Relaxed surfaces of CuBaRbSnSe4 (I-4)

Miller indices refer to the conventional cell with roughly a = 7.7 Å, c = 8.0 Å. A slab's termination, or an adsorbate's site, needn't be the most stable one. Unless it was free, the lattice is the bulk crystal's, which may come from another functional.

A (100) slab (3 Ba, 3 Cu, 3 Rb, 12 Se and 3 Sn atoms), relaxed in r2SCAN with the first 10 atoms held:
24
Lattice="7.6751 0 0 0 8.1782 0 0 0 27.2498" pbc="T T F"
Se 5.024 4.784 11.625
Se 6.489 0.695 11.788
Se 1.837 3.394 12.439
Rb 3.838 0 13.625
Sn 0 2.045 13.625
Cu 3.838 4.089 13.625
Ba 0 6.134 13.625
Se 5.838 3.394 14.811
Se 1.186 0.695 15.462
Se 2.651 4.784 15.625
Se 3.225 4.249 8.018
Se 5.61 7.576 8.484
Rb 7.607 4.554 8.918
Sn 3.912 6.012 9.655
Cu 7.435 7.767 9.933
Ba 3.883 1.961 10.124
Se 1.947 7.405 10.697
Se 5.728 7.405 16.553
Ba 3.793 1.961 17.125
Cu 0.241 7.767 17.317
Sn 3.763 6.012 17.595
Rb 0.068 4.554 18.332
Se 2.065 7.576 18.765
Se 4.45 4.249 19.232

A (110) slab (6 Ba, 6 Cu, 6 Rb, 24 Se and 6 Sn atoms), relaxed in r2SCAN with the first 24 atoms held:
48
Lattice="8.1782 0 0 0 10.8542 0 0 0 32.1814" pbc="T T F"
Se 3.394 2.253 12.801
Se 7.483 7.68 12.801
Rb 0 0 13.377
Cu 4.089 0 13.377
Cu 0 5.427 13.377
Rb 4.089 5.427 13.377
Se 7.483 3.174 13.953
Se 3.394 8.601 13.953
Se 4.784 0.576 15.63
Se 0.695 6.003 15.63
Ba 2.045 2.714 16.091
Sn 6.134 2.714 16.091
Sn 2.045 8.141 16.091
Ba 6.134 8.141 16.091
Se 4.784 4.851 16.551
Se 0.695 10.279 16.551
Se 7.483 2.253 18.229
Se 3.394 7.68 18.229
Cu 0 0 18.804
Rb 4.089 0 18.804
Rb 0 5.427 18.804
Cu 4.089 5.427 18.804
Se 3.394 3.174 19.38
Se 7.483 8.601 19.38
Rb 5.22 10.759 7.754
Se 3.789 2.818 8.633
Se 7.735 8.137 8.578
Cu 0.192 10.16 9.203
Se 4.634 6.157 10.078
Se 0.217 1.267 10.196
Sn 2.23 2.826 10.566
Sn 6.139 8.076 10.661
Ba 6.079 3.296 10.886
Ba 2.09 7.947 10.902
Se 4.778 10.213 11.034
Se 0.882 4.943 11.117
Se 0.882 0.484 21.065
Se 4.778 6.068 21.147
Ba 6.079 2.131 21.296
Ba 2.09 8.335 21.279
Sn 6.139 8.205 21.52
Sn 2.23 2.601 21.615
Se 0.217 4.161 21.985
Se 4.634 10.125 22.104
Cu 0.192 6.121 22.978
Se 3.789 2.609 23.548
Se 7.735 8.145 23.603
Rb 5.22 5.523 24.427

A (130) slab (5 Ba, 5 Cu, 5 Rb, 20 Se and 5 Sn atoms), relaxed in r2SCAN with the first 16 atoms held:
40
Lattice="8.1782 0 0 -4.0891 12.1354 0 0 0 28.6826" pbc="T T F"
Ba -2.045 10.922 12.083
Sn 2.045 10.922 12.083
Se 3.394 5.009 12.804
Se 0.695 1.934 13.142
Rb 0 7.281 13.297
Cu 4.089 7.281 13.297
Se 4.784 0.493 13.451
Se 3.394 9.554 13.79
Sn 2.045 3.641 14.51
Ba 6.134 3.641 14.51
Se -0.695 9.863 15.231
Se 4.784 6.788 15.57
Rb 0 0 15.724
Cu 4.089 0 15.724
Se 0.695 5.347 15.878
Se 3.394 2.273 16.217
Se -0.486 7.294 7.99
Se 4.269 5.014 8.149
Rb 4.143 9.745 8.06
Cu -0.579 9.444 8.912
Se -1.349 11.557 9.029
Sn 6.024 6.117 9.536
Rb 4.458 2.144 10.025
Ba 1.999 6.164 10.01
Se 7.453 0.102 10.335
Se 0.82 9.127 10.781
Se 4.89 7.873 11.045
Cu -0.461 2.281 11.121
Se -0.806 4.585 11.176
Ba 1.997 8.549 16.793
Sn -2.012 8.448 16.98
Se -0.667 2.676 17.904
Cu -0.365 4.971 17.93
Se 0.868 11.504 17.885
Se 4.6 9.931 18.29
Rb 4.548 4.915 18.736
Se -0.576 7.169 18.702
Ba 2.157 0.742 18.902
Sn 6.148 1.028 19.56
Se 4.223 2.229 20.697

A (301) slab (5 Ba, 5 Cu, 5 Rb, 20 Se and 5 Sn atoms), relaxed in r2SCAN with the first 15 atoms held:
40
Lattice="7.6751 0 0 3.8376 12.8535 0 0 0 27.9308" pbc="T T F"
Cu 3.838 10.562 11.731
Ba 7.675 12.513 12.342
Se 8.861 6.775 12.472
Se 5.838 9.544 12.656
Se 5.675 5.204 12.833
Rb 7.675 1.611 12.952
Sn 3.838 3.562 13.563
Se 10.327 10.628 13.848
Cu 7.675 5.514 14.173
Ba 3.838 7.465 14.783
Se 5.024 1.726 14.913
Se 2 4.496 15.097
Se 1.837 0.156 15.275
Rb 7.675 9.416 15.394
Sn 3.838 11.368 16.004
Se 1.696 2.432 8.022
Rb 7.605 12 7.966
Sn 7.56 0.511 8.469
Se 6.948 7.445 8.957
Cu 3.537 2.276 9.426
Se 5.714 1.753 10.063
Ba 7.663 4.48 10.139
Rb 3.79 7.434 10.169
Se 9.43 10.34 10.427
Se 5.063 12.133 10.383
Sn 7.669 8.564 11.088
Se 2.566 2.851 11.492
Se 6.388 5.765 16.29
Cu 3.798 0.613 16.678
Ba 7.913 2.396 17.166
Se 5.002 9.475 17.201
Se 9.697 12.395 17.56
Se 9.385 8.114 18.024
Sn 7.485 6.403 18.548
Se 2.717 0.825 18.761
Cu 3.912 8.033 18.788
Rb 3.957 4.305 19.102
Ba 7.319 10.616 19.205
Se 8.197 4.313 19.691
Se 5.758 7.543 20.109
